Relaxed structures from a DFT study of Au on Mo's site at the 1/2⟨111⟩ 71° mixed dislocation in Mo (Im-3m)

They can include metastable forms and reference structures, such as a clean host or a free molecule. Learned potentials proposed many of the starting structures, and made any amorphous part.

The defect in the dipole's cell (AuMo608), relaxed in PBEsol with the first 420 atoms held:
609
Lattice="37.2058 0 -0.4518 1.2365 31.0146 0.4354 0 0 8.1315" pbc="T T T"
Mo 36.503 13.11 -0.17
Mo 28.993 4.07 -0.117
Mo 36.82 4.25 -0.085
Mo 21.181 4.267 -0.144
Mo 25.13 6.333 -0.12
Mo 32.86 6.316 -0.112
Mo 17.371 6.608 -0.111
Mo 28.992 8.49 -0.117
Mo 36.648 8.634 -0.127
Mo 21.357 8.67 -0.1
Mo 32.789 10.741 -0.128
Mo 25.204 10.775 -0.101
Mo 28.992 12.929 -0.115
Mo 21.506 13.174 -0.055
Mo 25.257 15.262 -0.067
Mo 13.905 9.036 0.001
Mo 17.725 11.089 -0.047
Mo 14.124 13.567 0.037
Mo 17.855 15.637 0.018
Mo 21.602 17.72 0.013
Mo 10.41 11.468 0.111
Mo 10.399 15.875 0.106
Mo 6.924 9.01 0.228
Mo 6.688 13.537 0.182
Mo 2.95 15.581 0.2
Mo 22.271 30.952 0.219
Mo 3.434 6.584 0.337
Mo 3.089 11.046 0.273
Mo 3.693 2.279 0.429
Mo 7.634 4.643 0.438
Mo 7.77 0.3 0.521
Mo 15.705 0.194 0.643
Mo 11.747 2.535 0.604
Mo 19.779 2.158 0.719
Mo 15.888 4.507 0.737
Mo 11.963 6.821 0.708
Mo 31.592 4.093 0.797
Mo 23.794 4.17 0.767
Mo 27.705 6.286 0.785
Mo 35.445 6.386 0.794
Mo 19.969 6.503 0.786
Mo 31.546 8.502 0.784
Mo 23.896 8.584 0.795
Mo 16.336 8.886 0.841
Mo 27.727 10.72 0.792
Mo 35.31 10.815 0.764
Mo 20.198 10.967 0.831
Mo 31.505 12.939 0.774
Mo 23.987 13.062 0.827
Mo 16.582 13.432 0.902
Mo 20.321 15.509 0.894
Mo 5.072 28.987 0.946
Mo 9.275 9.206 1.041
Mo 12.848 11.391 0.952
Mo 9.16 13.642 1.036
Mo 12.898 15.846 0.98
Mo 16.654 17.957 0.961
Mo 9.136 18.08 1.014
Mo 20.443 20.052 0.958
Mo 5.331 20.204 1.024
Mo 12.914 20.298 0.997
Mo 16.745 22.435 0.993
Mo 9.094 22.517 1.004
Mo 20.672 24.516 1.003
Mo 12.935 24.733 1.003
Mo 16.847 26.849 1.021
Mo 9.049 26.926 0.991
Mo 12.955 29.146 1.013
Mo 5.542 11.198 1.137
Mo 5.418 15.718 1.07
Mo 20.862 28.861 1.069
Mo 6.079 6.699 1.244
Mo 1.978 8.735 1.219
Mo 1.771 13.242 1.159
Mo 2.253 4.361 1.279
Mo 2.436 0.066 1.365
Mo 6.379 2.417 1.367
Mo 10.411 0.344 1.469
Mo 10.405 4.759 1.465
Mo 18.37 0.067 1.57
Mo 22.428 2.039 1.639
Mo 14.434 2.425 1.569
Mo 26.396 4.1 1.68
Mo 34.199 4.157 1.712
Mo 18.549 4.379 1.656
Mo 30.28 6.28 1.691
Mo 22.553 6.41 1.687
Mo 14.726 6.717 1.691
Mo 26.442 8.519 1.693
Mo 34.1 8.553 1.686
Mo 18.83 8.77 1.719
Mo 30.258 10.707 1.687
Mo 22.694 10.862 1.719
Mo 26.483 12.975 1.71
Mo 34.012 13.005 1.66
Mo 15.277 11.234 1.798
Mo 19.039 13.299 1.776
Mo 22.786 15.382 1.77
Mo 19.135 17.845 1.843
Mo 11.562 9.219 1.891
Mo 11.65 13.653 1.893
Mo 7.902 15.827 1.942
Mo 15.384 15.757 1.855
Mo 11.649 18.09 1.903
Mo 15.437 20.244 1.889
Mo 7.852 20.278 1.916
Mo 19.283 22.349 1.888
Mo 11.648 22.529 1.905
Mo 7.78 24.703 1.9
Mo 15.511 24.686 1.909
Mo 19.46 26.752 1.932
Mo 11.648 26.949 1.905
Mo 7.714 29.086 1.871
Mo 15.577 29.082 1.937
Mo 7.973 11.368 1.982
Mo 4.231 13.387 2.03
Mo 4.138 17.908 1.959
Mo 0.83 6.478 2.149
Mo 4.482 8.855 2.097
Mo 0.609 10.919 2.105
Mo 1.02 2.149 2.216
Mo 4.919 4.491 2.198
Mo 8.834 6.815 2.218
Mo 5.109 0.192 2.293
Mo 9.07 2.532 2.331
Mo 13.05 0.301 2.416
Mo 17.114 2.289 2.507
Mo 13.177 4.653 2.495
Mo 36.503 13.11 2.54
Mo 28.993 4.07 2.593
Mo 36.82 4.25 2.625
Mo 21.181 4.267 2.567
Mo 25.13 6.333 2.59
Mo 32.86 6.316 2.599
Mo 17.371 6.608 2.6
Mo 28.992 8.49 2.594
Mo 36.648 8.634 2.584
Mo 21.357 8.67 2.61
Mo 32.789 10.741 2.583
Mo 25.204 10.775 2.61
Mo 28.992 12.929 2.596
Mo 25.257 15.262 2.644
Mo 13.905 9.036 2.712
Mo 17.725 11.089 2.663
Mo 21.506 13.174 2.656
Mo 14.124 13.567 2.748
Mo 17.855 15.637 2.729
Mo 21.602 17.72 2.723
Mo 10.41 11.467 2.822
Mo 10.399 15.875 2.816
Mo 6.629 18.014 2.839
Mo 14.158 18.044 2.789
Mo 17.947 20.157 2.78
Mo 10.383 20.311 2.812
Mo 6.541 22.465 2.813
Mo 14.199 22.5 2.805
Mo 18.088 24.609 2.811
Mo 10.36 24.739 2.807
Mo 6.441 26.862 2.786
Mo 14.244 26.919 2.819
Mo 10.339 29.147 2.796
Mo 6.924 9.01 2.939
Mo 6.688 13.537 2.893
Mo 2.95 15.581 2.911
Mo 18.212 28.98 2.86
Mo 22.271 30.952 2.93
Mo 3.434 6.584 3.047
Mo 3.089 11.046 2.983
Mo 3.693 2.279 3.139
Mo 7.634 4.643 3.148
Mo 7.77 0.3 3.232
Mo 11.747 2.535 3.315
Mo 15.705 0.194 3.353
Mo 19.779 2.158 3.43
Mo 15.888 4.507 3.448
Mo 11.963 6.821 3.419
Mo 31.592 4.093 3.508
Mo 23.794 4.17 3.477
Mo 27.705 6.286 3.495
Mo 35.445 6.386 3.505
Mo 19.969 6.503 3.497
Mo 31.546 8.502 3.495
Mo 23.896 8.584 3.505
Mo 27.727 10.72 3.502
Mo 35.31 10.815 3.475
Mo 20.198 10.967 3.542
Mo 31.505 12.939 3.485
Mo 23.987 13.062 3.537
Mo 16.336 8.886 3.552
Mo 16.582 13.432 3.612
Mo 20.321 15.509 3.605
Mo 12.848 11.391 3.662
Mo 9.16 13.642 3.746
Mo 12.898 15.846 3.691
Mo 16.654 17.957 3.672
Mo 9.136 18.08 3.725
Mo 20.443 20.052 3.668
Mo 5.331 20.204 3.735
Mo 12.914 20.298 3.707
Mo 16.745 22.435 3.704
Mo 9.094 22.517 3.714
Mo 20.672 24.516 3.713
Mo 12.935 24.733 3.714
Mo 16.847 26.849 3.732
Mo 9.049 26.926 3.701
Mo 5.072 28.987 3.657
Mo 12.955 29.146 3.724
Mo 9.274 9.205 3.752
Mo 5.542 11.198 3.848
Mo 5.418 15.718 3.78
Mo 20.862 28.861 3.78
Mo 1.978 8.735 3.929
Mo 1.771 13.242 3.869
Mo 2.253 4.361 3.99
Mo 6.079 6.699 3.954
Mo 2.436 0.066 4.075
Mo 6.379 2.417 4.078
Mo 10.411 0.344 4.179
Mo 10.405 4.759 4.176
Mo 18.37 0.067 4.28
Mo 22.428 2.039 4.349
Mo 14.434 2.425 4.279
Mo 26.396 4.1 4.39
Mo 34.199 4.157 4.423
Mo 18.549 4.379 4.367
Mo 30.28 6.28 4.402
Mo 22.553 6.41 4.398
Mo 14.726 6.717 4.402
Mo 26.442 8.519 4.404
Mo 34.1 8.553 4.396
Mo 18.83 8.77 4.429
Mo 30.258 10.707 4.397
Mo 22.694 10.862 4.429
Mo 26.483 12.975 4.42
Mo 34.012 13.005 4.37
Mo 15.277 11.234 4.509
Mo 19.039 13.299 4.487
Mo 22.786 15.382 4.48
Mo 11.562 9.219 4.602
Mo 11.65 13.653 4.603
Mo 15.384 15.757 4.565
Mo 19.135 17.845 4.553
Mo 11.649 18.09 4.613
Mo 15.437 20.244 4.6
Mo 7.852 20.278 4.627
Mo 19.283 22.349 4.599
Mo 11.648 22.529 4.616
Mo 7.78 24.703 4.61
Mo 15.511 24.686 4.619
Mo 19.46 26.752 4.642
Mo 11.648 26.949 4.616
Mo 7.714 29.086 4.581
Mo 15.577 29.082 4.647
Mo 7.973 11.368 4.693
Mo 4.231 13.387 4.741
Mo 7.902 15.827 4.653
Mo 4.138 17.908 4.669
Mo 4.482 8.855 4.808
Mo 0.609 10.919 4.816
Mo 1.02 2.149 4.926
Mo 4.919 4.491 4.909
Mo 0.83 6.478 4.86
Mo 8.834 6.815 4.928
Mo 5.109 0.192 5.004
Mo 9.07 2.532 5.041
Mo 13.05 0.301 5.126
Mo 17.114 2.289 5.218
Mo 13.177 4.653 5.205
Mo 28.993 4.07 5.304
Mo 36.82 4.25 5.336
Mo 21.181 4.267 5.277
Mo 25.13 6.333 5.301
Mo 32.86 6.316 5.309
Mo 17.371 6.608 5.31
Mo 28.992 8.49 5.304
Mo 36.648 8.634 5.294
Mo 21.357 8.67 5.321
Mo 32.788 10.741 5.293
Mo 25.204 10.775 5.32
Mo 28.992 12.929 5.307
Mo 36.503 13.11 5.251
Mo 13.905 9.036 5.422
Mo 17.725 11.089 5.374
Mo 21.506 13.174 5.366
Mo 25.257 15.262 5.354
Mo 17.855 15.637 5.439
Mo 21.602 17.721 5.434
Mo 10.41 11.467 5.532
Mo 14.124 13.567 5.459
Mo 10.399 15.875 5.527
Mo 14.158 18.044 5.5
Mo 17.947 20.157 5.49
Mo 10.383 20.311 5.522
Mo 6.541 22.465 5.524
Mo 14.199 22.5 5.516
Mo 18.088 24.609 5.522
Mo 10.36 24.739 5.518
Mo 6.441 26.862 5.497
Mo 14.244 26.919 5.529
Mo 10.339 29.147 5.507
Mo 6.924 9.01 5.649
Mo 6.688 13.537 5.603
Mo 2.95 15.581 5.621
Mo 6.629 18.014 5.55
Mo 18.212 28.98 5.57
Mo 22.271 30.952 5.64
Mo 3.089 11.046 5.694
Mo 3.693 2.279 5.85
Mo 3.434 6.584 5.758
Mo 7.77 0.3 5.942
Mo 7.634 4.642 5.859
Mo 11.747 2.535 6.025
Mo 15.705 0.194 6.064
Mo 19.779 2.158 6.14
Mo 11.963 6.821 6.129
Mo 31.592 4.093 6.218
Mo 23.794 4.17 6.188
Mo 15.888 4.507 6.158
Mo 27.705 6.286 6.206
Mo 35.445 6.386 6.215
Mo 19.969 6.503 6.207
Mo 31.546 8.502 6.205
Mo 23.896 8.584 6.216
Mo 27.727 10.72 6.213
Mo 35.31 10.815 6.185
Mo 31.505 12.939 6.195
Mo 23.987 13.062 6.248
Mo 16.336 8.886 6.262
Mo 20.198 10.967 6.252
Mo 16.582 13.432 6.323
Mo 20.321 15.509 6.315
Mo 12.848 11.39 6.373
Mo 12.898 15.846 6.401
Mo 16.654 17.957 6.382
Mo 9.136 18.08 6.435
Mo 20.443 20.052 6.379
Mo 5.331 20.204 6.445
Mo 12.914 20.298 6.418
Mo 16.745 22.435 6.415
Mo 9.094 22.517 6.425
Mo 20.672 24.516 6.424
Mo 12.935 24.733 6.424
Mo 16.847 26.849 6.442
Mo 9.049 26.926 6.412
Mo 5.072 28.987 6.367
Mo 12.955 29.146 6.434
Mo 9.274 9.206 6.463
Mo 9.16 13.642 6.457
Mo 5.418 15.718 6.491
Mo 20.862 28.861 6.49
Mo 1.978 8.735 6.64
Mo 5.542 11.198 6.558
Mo 1.771 13.242 6.58
Mo 2.253 4.361 6.7
Mo 6.079 6.699 6.665
Mo 2.436 0.066 6.786
Mo 6.379 2.417 6.789
Mo 10.411 0.344 6.89
Mo 10.405 4.758 6.887
Mo 18.37 0.067 6.991
Mo 14.434 2.425 6.99
Mo 22.428 2.039 7.06
Mo 26.396 4.1 7.101
Mo 34.199 4.157 7.134
Mo 18.549 4.379 7.078
Mo 30.28 6.28 7.113
Mo 22.553 6.41 7.109
Mo 14.726 6.717 7.113
Mo 26.442 8.519 7.115
Mo 34.1 8.553 7.107
Mo 18.83 8.77 7.14
Mo 30.258 10.707 7.108
Mo 22.694 10.862 7.14
Mo 26.483 12.975 7.131
Mo 34.012 13.005 7.081
Mo 15.277 11.234 7.22
Mo 19.039 13.299 7.198
Mo 22.786 15.382 7.191
Mo 11.562 9.219 7.313
Mo 11.65 13.653 7.314
Mo 15.384 15.757 7.276
Mo 19.135 17.845 7.264
Mo 11.649 18.09 7.324
Mo 15.437 20.244 7.311
Mo 7.852 20.278 7.338
Mo 19.283 22.349 7.31
Mo 11.648 22.529 7.327
Mo 7.78 24.703 7.321
Mo 15.511 24.686 7.33
Mo 11.648 26.949 7.327
Mo 7.714 29.086 7.292
Mo 7.973 11.368 7.404
Mo 7.902 15.827 7.364
Mo 4.138 17.908 7.38
Mo 19.46 26.752 7.353
Mo 15.577 29.082 7.358
Mo 4.482 8.855 7.519
Mo 0.609 10.919 7.527
Mo 4.231 13.387 7.452
Mo 1.02 2.149 7.637
Mo 4.919 4.491 7.62
Mo 0.83 6.478 7.571
Mo 8.834 6.815 7.639
Mo 5.109 0.192 7.715
Mo 13.05 0.301 7.837
Mo 9.07 2.532 7.752
Mo 17.114 2.289 7.929
Mo 13.177 4.653 7.916
Mo 14.158 18.044 8.211
Mo 17.947 20.157 8.201
Mo 10.383 20.311 8.233
Mo 6.541 22.465 8.235
Mo 14.199 22.5 8.227
Mo 18.088 24.609 8.233
Mo 10.36 24.739 8.229
Mo 6.441 26.862 8.208
Mo 14.244 26.919 8.24
Mo 10.339 29.147 8.218
Mo 6.629 18.014 8.261
Mo 18.212 28.98 8.281
Mo 25.062 1.942 -0.152
Mo 32.737 15.189 -0.151
Mo 32.924 1.927 -0.086
Mo 28.993 17.373 -0.099
Mo 25.372 19.792 -0.004
Mo 21.811 22.247 0.072
Mo 25.892 24.306 0.099
Mo 22.087 26.641 0.132
Mo 26.192 28.607 0.216
Mo 30.228 30.676 0.314
Mo 30.122 26.386 0.363
Mo 34.243 28.58 0.41
Mo 38.2 30.949 0.42
Mo 34.565 24.294 0.534
Mo 35.224 15.296 0.722
Mo 35.116 19.796 0.657
Mo 27.685 1.878 0.774
Mo 35.565 2.028 0.84
Mo 27.742 15.176 0.809
Mo 31.483 17.377 0.758
Mo 27.805 19.645 0.844
Mo 31.447 21.798 0.774
Mo 24.063 17.589 0.889
Mo 24.309 22.134 0.952
Mo 1.465 22.282 1.021
Mo 5.197 24.634 0.993
Mo 1.176 26.656 0.956
Mo 1.668 17.772 1.084
Mo 28.618 24.222 1.074
Mo 24.736 26.519 1.051
Mo 24.929 30.833 1.144
Mo 28.864 28.512 1.188
Mo 32.95 26.313 1.297
Mo 32.868 30.708 1.261
Mo 37.199 24.433 1.44
Mo 36.938 28.733 1.352
Mo 37.564 19.962 1.519
Mo 37.693 15.433 1.59
Mo 33.957 17.471 1.612
Mo 33.769 21.964 1.586
Mo 30.301 1.869 1.7
Mo 30.24 15.146 1.685
Mo 30.241 19.554 1.683
Mo 26.521 17.459 1.755
Mo 22.92 19.93 1.838
Mo 26.752 21.994 1.801
Mo 3.997 22.385 1.914
Mo 23.262 24.411 1.901
Mo 3.82 26.77 1.872
Mo 27.424 26.383 2.003
Mo 23.52 28.735 1.991
Mo 27.583 30.728 2.084
Mo 31.569 28.485 2.164
Mo 35.523 30.816 2.198
Mo 31.824 24.126 2.306
Mo 35.713 26.517 2.285
Mo 36.183 22.147 2.407
Mo 36.416 17.622 2.474
Mo 32.683 19.628 2.529
Mo 25.064 1.94 2.559
Mo 32.923 1.929 2.624
Mo 32.738 15.191 2.56
Mo 28.993 17.371 2.612
Mo 29.107 21.824 2.614
Mo 25.371 19.791 2.706
Mo 2.412 28.868 2.732
Mo 2.831 20.099 2.846
Mo 21.811 22.247 2.782
Mo 25.899 24.305 2.805
Mo 2.61 24.541 2.799
Mo 22.086 26.641 2.843
Mo 26.191 28.609 2.928
Mo 30.22 26.246 3.034
Mo 30.227 30.672 3.026
Mo 34.242 28.573 3.112
Mo 38.201 30.949 3.13
Mo 34.581 24.308 3.23
Mo 35.223 15.296 3.432
Mo 35.113 19.801 3.372
Mo 27.686 1.877 3.486
Mo 27.743 15.176 3.52
Mo 31.48 17.373 3.47
Mo 31.399 21.774 3.48
Mo 35.564 2.026 3.551
Mo 24.063 17.59 3.6
Mo 27.804 19.641 3.553
Mo 24.308 22.133 3.662
Mo 1.471 22.284 3.731
Mo 5.197 24.634 3.703
Mo 1.178 26.653 3.664
Mo 1.669 17.772 3.794
Mo 28.614 24.196 3.768
Mo 24.737 26.52 3.762
Mo 28.889 28.48 3.894
Mo 24.929 30.831 3.855
Mo 33.009 26.365 4.025
Mo 32.869 30.711 3.973
Mo 36.94 28.735 4.063
Mo 37.562 19.965 4.231
Mo 37.212 24.431 4.156
Mo 37.692 15.434 4.301
Mo 33.958 17.473 4.327
Mo 33.746 21.999 4.281
Mo 30.302 1.87 4.411
Mo 30.241 15.146 4.396
Mo 30.242 19.557 4.4
Mo 26.521 17.459 4.467
Mo 22.92 19.931 4.549
Mo 26.749 21.993 4.512
Mo 3.998 22.385 4.626
Mo 23.262 24.41 4.61
Mo 3.821 26.77 4.582
Mo 27.439 26.381 4.705
Mo 23.519 28.735 4.701
Mo 27.584 30.728 4.79
Mo 31.9 24.212 4.914
Mo 31.555 28.472 4.869
Mo 35.526 30.818 4.907
Mo 35.719 26.517 4.998
Mo 36.181 22.15 5.111
Mo 36.417 17.622 5.185
Mo 32.681 19.639 5.239
Mo 25.062 1.942 5.27
Mo 32.924 1.929 5.336
Mo 32.738 15.191 5.27
Mo 28.993 17.372 5.323
Mo 29.099 21.808 5.329
Mo 25.373 19.793 5.417
Mo 2.41 28.868 5.442
Mo 21.812 22.247 5.493
Mo 25.884 24.306 5.518
Mo 2.609 24.543 5.51
Mo 2.831 20.098 5.557
Mo 22.086 26.641 5.554
Mo 26.197 28.607 5.634
Mo 30.212 26.252 5.732
Mo 30.228 30.673 5.735
Mo 34.254 28.591 5.832
Mo 38.201 30.951 5.842
Mo 34.591 24.307 5.95
Mo 35.222 15.298 6.143
Mo 35.106 19.819 6.079
Mo 27.687 1.875 6.194
Mo 27.743 15.177 6.231
Mo 31.482 17.377 6.182
Mo 31.388 21.849 6.169
Mo 35.566 2.028 6.261
Mo 24.062 17.589 6.31
Mo 27.805 19.641 6.268
Mo 24.31 22.135 6.375
Mo 1.467 22.281 6.443
Mo 5.196 24.634 6.415
Mo 1.18 26.657 6.377
Mo 1.669 17.773 6.505
Mo 28.566 24.189 6.464
Mo 24.739 26.52 6.471
Mo 28.871 28.499 6.591
Mo 24.931 30.832 6.565
Mo 33.012 26.354 6.734
Mo 32.865 30.705 6.683
Mo 36.938 28.732 6.775
Mo 37.561 19.966 6.939
Mo 37.217 24.429 6.863
Mo 37.693 15.433 7.012
Mo 33.957 17.474 7.033
Mo 33.742 22.004 6.992
Mo 30.302 1.871 7.121
Mo 30.24 15.146 7.107
Mo 30.247 19.567 7.104
Mo 26.521 17.459 7.177
Mo 26.754 21.99 7.225
Mo 22.92 19.93 7.259
Mo 3.997 22.386 7.336
Mo 23.261 24.411 7.321
Mo 3.82 26.771 7.293
Mo 27.428 26.385 7.415
Mo 23.521 28.735 7.412
Mo 27.584 30.728 7.5
Au 31.331 24.193 7.619
Mo 31.559 28.474 7.578
Mo 35.526 30.818 7.619
Mo 35.711 26.514 7.713
Mo 36.177 22.149 7.824
Mo 36.415 17.624 7.892
Mo 32.678 19.653 7.947
Mo 29.114 21.82 8.05
Mo 2.604 24.543 8.223
Mo 2.411 28.869 8.153
Mo 2.832 20.098 8.267
